Relaxed crystal structures

Sc2Zr5O13 (P1), relaxed in r2SCAN:
{"group": "P1", "cell": {"a": 7.999, "b": 8.004, "c": 8.004, "alpha": 73.33, "beta": 73.43, "gamma": 73.3}, "sites": [["Zr", "1a", 0, 0, 0], ["Sc", "1a", 0.7013, 0.8885, 0.3968], ["Sc", "1a", 0.3987, 0.7015, 0.8857], ["Zr", "1a", 0.8908, 0.4054, 0.6974], ["Zr", "1a", 0.4852, 0.5018, 0.4936], ["Sc", "1a", 0.2064, 0.3661, 0.9427], ["Zr", "1a", 0.9386, 0.2122, 0.352], ["Zr", "1a", 0.3578, 0.9457, 0.1966], ["Sc", "1a", 0.0982, 0.5874, 0.2768], ["Zr", "1a", 0.2843, 0.0963, 0.5815], ["Zr", "1a", 0.5798, 0.2911, 0.0918], ["Zr", "1a", 0.6256, 0.0417, 0.7737], ["Zr", "1a", 0.781, 0.6336, 0.0434], ["Zr", "1a", 0.0406, 0.7803, 0.6242], ["O", "1a", 0.1248, 0.1338, 0.1243], ["O", "1a", 0.8489, 0.8555, 0.8465], ["O", "1a", 0.4497, 0.2382, 0.6082], ["O", "1a", 0.6199, 0.4496, 0.2337], ["O", "1a", 0.2318, 0.6208, 0.4472], ["O", "1a", 0.3221, 0.4675, 0.0926], ["O", "1a", 0.092, 0.3185, 0.4646], ["O", "1a", 0.4603, 0.1009, 0.3143], ["O", "1a", 0.8258, 0.0054, 0.5346], ["O", "1a", 0.5391, 0.8284, -0.0034], ["O", "1a", 0.0008, 0.5431, 0.8261], ["O", "1a", 0.1088, 0.214, 0.7969], ["O", "1a", 0.8007, 0.1158, 0.2057], ["O", "1a", 0.2096, 0.8098, 0.1064], ["O", "1a", 0.9776, 0.4502, 0.1633], ["O", "1a", 0.1599, 0.9847, 0.4394], ["O", "1a", 0.4441, 0.1615, 0.9776], ["O", "1a", 0.3654, 0.5437, 0.7438], ["O", "1a", 0.7471, 0.368, 0.5379], ["O", "1a", 0.5368, 0.7541, 0.3552], ["O", "1a", 0.515, 0.8959, 0.6618], ["O", "1a", 0.6678, 0.5194, 0.8889], ["O", "1a", 0.8872, 0.6661, 0.5201], ["O", "1a", 0.7763, 0.183, 0.8754], ["O", "1a", 0.878, 0.7856, 0.1712], ["O", "1a", 0.1741, 0.8846, 0.7736]]}

LaZrSbO6 (P312), relaxed in r2SCAN:
{"group": "P312", "cell": {"a": 5.419, "c": 5.141}, "sites": [["La", "1a", 0, 0, 0], ["Zr", "1d", "1/3", "2/3", 0.5], ["Sb", "1f", "2/3", "1/3", 0.5], ["O", "6l", 0.3749, 0.0154, 0.2846]]}

Li2ZrWO6 (R3), relaxed in PBEsol:
{"group": "R3", "cell": {"a": 5.166, "c": 13.865}, "sites": [["Li", "3a", 0, 0, 0], ["Li", "3a", 0, 0, 0.4932], ["Zr", "3a", 0, 0, 0.7149], ["W", "3a", 0, 0, 0.2104], ["O", "9b", 0.0388, 0.7114, 0.2783], ["O", "9b", 0.0495, 0.3627, 0.7842]]}
